Relaxed surfaces of Y2InCo (Cmcm)

Miller indices refer to the conventional cell with roughly a = 3.7 Å, b = 26.3 Å, c = 3.9 Å. A slab's termination, or an adsorbate's site, needn't be the most stable one. Unless it was free, the lattice is the bulk crystal's, which may come from another functional.

A (111) slab (20 Co, 20 In and 40 Y atoms), relaxed in r2SCAN:
80
Lattice="10.8346 0 0 -1.3684 13.2105 0 0 0 27.3046" pbc="T T F"
Co 3.345 0.807 7.611
Co 8.762 0.807 7.611
Y 0.658 1.75 7.897
Y 6.075 1.75 7.897
In 3.372 3.673 7.883
In 8.789 3.673 7.883
Y 0.688 5.371 8.382
Y 6.106 5.371 8.382
In 0.67 9.626 8.505
In 6.087 9.626 8.505
Y 3.398 7.805 8.633
Y 8.815 7.805 8.633
Y 3.372 11.537 8.759
Y 8.789 11.537 8.759
Co 0.689 12.578 8.777
Co 6.107 12.578 8.777
Co 0.693 0.317 10.271
Co 6.11 0.317 10.271
Y 3.39 1.362 10.385
Y 8.807 1.362 10.385
In 0.704 3.255 10.732
In 6.121 3.255 10.732
Y 3.422 5.182 10.833
Y 8.839 5.182 10.833
Y 0.724 7.498 11.073
Y 6.142 7.498 11.073
In 3.439 9.4 11.331
In 8.857 9.4 11.331
Y 0.729 11.272 11.445
Y 6.146 11.272 11.445
Co 3.421 12.281 11.546
Co 8.838 12.281 11.546
Co 3.468 0.073 13.023
Co 8.885 0.073 13.023
Y 0.755 1.103 13.136
Y 6.172 1.103 13.136
In 3.464 2.997 13.315
In 8.882 2.997 13.315
Y 0.762 4.871 13.535
Y 6.18 4.871 13.535
Y 3.473 7.237 13.77
Y 8.891 7.237 13.77
In 0.771 9.111 13.989
In 6.189 9.111 13.989
Y 3.481 11.004 14.169
Y 8.898 11.004 14.169
Co 0.768 12.034 14.282
Co 6.185 12.034 14.282
Co -0.554 13.037 15.759
Co 4.863 13.037 15.759
Y 3.506 0.835 15.86
Y 8.924 0.835 15.86
In 0.796 2.707 15.973
In 6.214 2.707 15.973
Y 3.511 4.609 16.231
Y 8.928 4.609 16.231
Y 0.814 6.925 16.471
Y 6.231 6.925 16.471
In 3.532 8.853 16.573
In 8.949 8.853 16.573
Y 0.846 10.745 16.919
Y 6.263 10.745 16.919
Co 3.542 11.791 17.034
Co 8.96 11.791 17.034
Y 0.864 0.571 18.546
Y 6.281 0.571 18.546
Co 2.178 12.74 18.528
Co 7.595 12.74 18.528
Y 0.838 4.302 18.671
Y 6.255 4.302 18.671
In 3.566 2.481 18.8
In 8.983 2.481 18.8
Y 3.547 6.736 18.923
Y 8.965 6.736 18.923
In 0.864 8.435 19.422
In 6.281 8.435 19.422
Y 3.578 10.358 19.407
Y 8.995 10.358 19.407
Co 0.89 11.3 19.694
Co 6.308 11.3 19.694

A (010) slab (4 Co, 4 In and 8 Y atoms), relaxed in r2SCAN:
16
Lattice="3.7975 0 0 0 7.727 0 0 0 26.0892" pbc="T T F"
Y 0.949 0.064 7.754
Y 0.949 3.927 7.754
In 2.848 1.982 9.522
In 2.848 5.846 9.522
Y 0.949 0.034 11.434
Y 0.949 3.898 11.434
Co 2.848 1.971 12.476
Co 2.848 5.835 12.476
Co 0.949 1.944 13.613
Co 0.949 5.808 13.613
Y 2.848 0.018 14.655
Y 2.848 3.881 14.655
In 0.949 1.933 16.567
In 0.949 5.796 16.567
Y 2.848 3.852 18.335
Y 2.848 7.715 18.335

A (170) slab (8 Co, 8 In and 16 Y atoms), relaxed in r2SCAN:
32
Lattice="3.7975 0 0 0 18.8655 0 0 0 24.198" pbc="T T F"
Co 0.949 6.551 7.413
Y 0.949 9.319 7.741
In 2.848 11.929 7.976
Y 0.949 14.512 8.045
Y 2.848 4.296 8.153
Co 2.848 7.286 8.306
In 0.949 1.486 8.392
Y 2.848 17.683 8.472
Co 0.949 3.641 10.163
Y 0.949 6.616 10.333
In 2.848 9.283 10.394
Y 0.949 11.962 10.616
Co 2.848 4.476 10.95
Y 2.848 15.065 11.045
Y 2.848 1.594 11.09
In 0.949 17.761 11.139
Y 0.949 3.95 13.109
In 2.848 6.649 13.061
Co 0.949 1.068 13.249
Y 0.949 9.344 13.153
Y 2.848 12.447 13.58
In 0.949 15.126 13.805
Y 2.848 17.793 13.866
Co 2.848 1.903 14.036
Y 0.949 6.729 15.728
In 2.848 4.059 15.806
Co 0.949 17.124 15.893
Y 0.949 1.248 16.046
Y 2.848 9.897 16.153
In 0.949 12.481 16.22
Y 2.848 15.09 16.458
Co 2.848 17.858 16.786

A (131) slab (20 Co, 20 In and 40 Y atoms), relaxed in r2SCAN:
80
Lattice="10.8346 0 0 1.2936 13.7527 0 0 0 27.5356" pbc="T T F"
Y 3.509 6.17 7.882
Y 8.926 6.17 7.882
In 0.777 7.914 8.126
In 6.194 7.914 8.126
Co 2.075 12.29 8.16
Co 7.492 12.29 8.16
Y 4.794 13.13 8.574
Y 10.211 13.13 8.574
Y 3.482 9.679 8.761
Y 8.899 9.679 8.761
In 0.798 1.287 8.941
In 6.215 1.287 8.941
Co 6.217 10.66 9.011
Co 11.635 10.66 9.011
Y 3.533 2.878 9.607
Y 8.95 2.878 9.607
Y 0.833 5.146 10.102
Y 6.251 5.146 10.102
Co 4.85 11.297 10.653
Co 10.267 11.297 10.653
In 3.551 7.009 10.851
In 8.968 7.009 10.851
Y 2.128 12.301 10.997
Y 7.545 12.301 10.997
Y 0.839 8.826 11.34
Y 6.257 8.826 11.34
In 3.562 0.359 11.648
In 8.979 0.359 11.648
Co 3.53 9.815 11.654
Co 8.948 9.815 11.654
Y 0.863 2.172 12.131
Y 6.28 2.172 12.131
Y 3.558 4.424 12.808
Y 8.976 4.424 12.808
In 0.85 6.172 13.327
In 6.267 6.172 13.327
Co 2.198 10.502 13.291
Co 7.616 10.502 13.291
Y 4.907 11.506 13.595
Y 10.325 11.506 13.595
Y 3.564 8.017 13.941
Y 8.981 8.017 13.941
Co 0.856 9.022 14.244
Co 6.273 9.022 14.244
In 2.204 13.352 14.208
In 7.621 13.352 14.208
Y 3.619 1.346 14.727
Y 9.036 1.346 14.727
Y 0.898 3.599 15.404
Y 6.315 3.599 15.404
In 3.616 5.412 15.888
In 9.033 5.412 15.888
Co 4.941 9.708 15.882
Co 10.358 9.708 15.882
Y 2.215 10.698 16.196
Y 7.632 10.698 16.196
Y 0.926 7.223 16.539
Y 6.343 7.223 16.539
In 4.92 12.514 16.684
In 10.338 12.514 16.684
Co 3.621 8.227 16.882
Co 9.039 8.227 16.882
Y 0.927 0.625 17.433
Y 6.344 0.625 17.433
Y 3.645 2.893 17.928
Y 9.062 2.893 17.928
Co 2.254 8.864 18.525
Co 7.671 8.864 18.525
In 0.962 4.483 18.595
In 6.38 4.483 18.595
Y 4.989 9.845 18.775
Y 10.407 9.845 18.775
Y 3.677 6.394 18.962
Y 9.094 6.394 18.962
Co 0.979 7.234 19.376
Co 6.396 7.234 19.376
In 2.277 11.61 19.409
In 7.694 11.61 19.409
Y 4.962 13.353 19.653
Y 10.38 13.353 19.653

A (152) slab (16 Co, 16 In and 32 Y atoms), relaxed in r2SCAN:
64
Lattice="8.6097 0 0 -0.0471 13.8133 0 0 0 27.914" pbc="T T F"
Y 6.394 10.97 7.903
Co 4.811 13.522 7.863
In 3.875 8.956 8.166
Y 1.409 6.927 8.461
Y 7.388 4.184 8.561
In 4.757 2.317 8.683
Y 2.241 0.167 8.823
Co 3.937 11.683 8.868
Co 8.138 12.863 9.259
In 7.31 8.308 9.427
Y 1.285 10.471 9.412
Y 4.794 6.303 9.921
In 8.246 1.677 10.043
Y 2.167 3.756 9.955
Co 7.379 11.194 10.473
Y 5.615 13.502 10.467
Co 3.064 12.228 10.843
Y 4.831 9.915 11.082
In 2.25 7.878 11.298
Y 8.235 5.842 11.427
Y 5.717 3.337 11.603
In 3.103 1.264 11.8
Y 0.485 12.994 11.98
Co 2.212 10.647 12.131
Co 6.562 11.696 12.507
Y 8.258 9.375 12.616
In 5.687 7.282 12.94
Y 0.51 2.766 13.134
Y 3.1 5.28 13.108
In 6.594 0.715 13.471
Y 3.962 12.452 13.631
Co 5.714 10.112 13.814
Co 1.361 11.217 14.1
Y 3.113 8.877 14.283
In 0.529 6.8 14.443
Y 4.022 2.235 14.806
Y 6.613 4.749 14.78
In 1.436 0.233 14.974
Y 7.427 11.953 15.298
Co 0.514 9.632 15.407
Co 4.864 10.681 15.783
Y 6.59 8.335 15.934
In 4.019 6.251 16.114
Y 1.406 4.178 16.31
Y 7.497 1.673 16.487
In 4.826 13.45 16.616
Y 2.245 11.414 16.832
Co 4.012 9.101 17.071
Y 1.461 7.826 17.447
Co 8.307 10.134 17.441
In 7.486 5.838 17.871
Y 2.329 1.213 17.994
Y 4.956 3.759 17.959
Y 5.79 10.857 18.502
In 8.375 13.021 18.487
Co 7.547 8.465 18.655
Co 3.139 9.646 19.046
Y 4.881 7.348 19.09
In 2.366 5.199 19.231
Y 8.344 3.331 19.353
Y 5.714 0.588 19.453
In 3.201 12.372 19.748
Y 0.681 10.358 20.011
Co 2.265 7.806 20.051

A (130) slab (8 Co, 8 In and 16 Y atoms, net moment 1.2 μB), relaxed in r2SCAN with the first 14 atoms held:
32
Lattice="3.7975 0 0 0 14.3681 0 0 0 29.7511" pbc="T T F"
In 0.949 7.236 12.179
Y 0.949 12.726 12.495
Y 2.848 4.749 13.191
Co 0.949 9.937 13.375
Co 2.848 10.991 13.838
Y 0.949 1.81 14.022
Y 2.848 8.201 14.717
In 2.848 13.691 15.034
In 0.949 5.674 15.713
Y 0.949 11.164 16.029
Y 2.848 3.187 16.725
Co 0.949 8.375 16.909
Co 2.848 9.429 17.372
Y 0.949 0.248 17.555
Y 2.848 11.089 7.777
In 0.949 8.701 8.732
Y 0.949 14.217 9.072
Y 2.848 6.34 9.674
Co 0.949 11.458 9.713
Co 2.848 12.531 10.175
Y 0.949 3.3 10.584
Y 2.848 9.761 11.247
In 2.848 0.883 11.443
Y 2.848 6.667 18.304
In 2.848 12.063 18.596
In 0.949 4.253 19.271
Y 0.949 9.492 19.549
Y 2.848 1.841 20.138
Co 0.949 6.731 20.496
Y 0.949 13.189 20.97
Co 2.848 8.048 21.095
In 2.848 10.699 21.85

A (110) slab (8 Co, 8 In and 16 Y atoms, net moment 1.6 μB), relaxed in r2SCAN with the first 11 atoms held:
32
Lattice="3.7975 0 0 0 13.2812 0 0 0 29.9674" pbc="T T F"
Y 2.848 12.794 12.484
Y 2.848 9.059 13.029
In 2.848 4.888 13.653
Co 2.848 1.965 14.078
Co 0.949 0.826 14.247
In 0.949 11.184 14.671
Y 0.949 7.013 15.296
Y 0.949 3.278 15.841
Y 2.848 0.071 16.307
Y 2.848 9.617 16.852
In 2.848 5.446 17.476
Y 0.949 5.901 7.886
Y 0.949 2.23 8.304
Y 2.848 12.212 8.796
Y 2.848 8.472 9.338
In 2.848 4.303 9.822
Co 2.848 1.41 10.146
Co 0.949 0.258 10.302
In 0.949 10.622 10.799
Y 0.949 6.423 11.489
Y 0.949 2.722 12.033
Co 2.848 2.54 17.889
Co 0.949 1.408 18.026
In 0.949 11.7 18.617
Y 0.949 7.606 19.04
Y 0.949 3.782 19.715
Y 2.848 0.722 20.097
Y 2.848 10.048 20.784
In 2.848 6.062 21.098
Co 2.848 3.335 21.802
Co 0.949 1.865 21.942
In 0.949 12.335 22.08

A (190) slab (12 Co, 12 In and 24 Y atoms), relaxed in r2SCAN:
48
Lattice="3.7975 0 0 0 21.7835 0 0 0 28.5643" pbc="T T F"
Co 2.848 1.499 7.837
Y 0.949 9.135 7.809
In 2.848 6.602 8.038
Y 0.949 3.827 8.296
Y 2.848 20.57 8.484
Co 0.949 0.87 8.807
In 0.949 18.046 9.211
Y 2.848 15.504 9.318
Y 0.949 12.396 10.017
Co 2.848 4.739 10.203
In 2.848 9.668 10.326
Y 2.848 1.838 10.73
Y 0.949 6.921 10.727
Co 0.949 4.057 11.129
In 0.949 20.924 11.054
Y 2.848 18.346 11.814
Y 0.949 15.371 12.339
In 2.848 12.689 12.643
Co 2.848 7.829 12.715
Y 0.949 10.008 12.981
Y 2.848 4.926 13.202
In 0.949 2.233 13.519
Co 0.949 7.104 13.598
Y 2.848 21.386 13.732
Y 0.949 18.454 14.831
Co 2.848 10.953 14.965
In 2.848 15.824 15.045
Y 0.949 13.13 15.361
Y 2.848 8.049 15.582
Co 0.949 10.229 15.848
In 0.949 5.368 15.92
Y 2.848 2.686 16.226
Y 0.949 21.494 16.748
Co 2.848 14.001 17.434
In 2.848 18.916 17.509
Y 2.848 11.136 17.837
Y 0.949 16.218 17.834
In 0.949 8.39 18.238
Co 0.949 13.318 18.36
Y 2.848 5.663 18.546
Y 0.949 2.555 19.247
In 2.848 0.014 19.351
Co 2.848 17.189 19.756
Y 0.949 19.272 20.078
Y 2.848 14.23 20.267
In 0.949 11.454 20.526
Co 0.949 16.558 20.726
Y 2.848 8.921 20.755
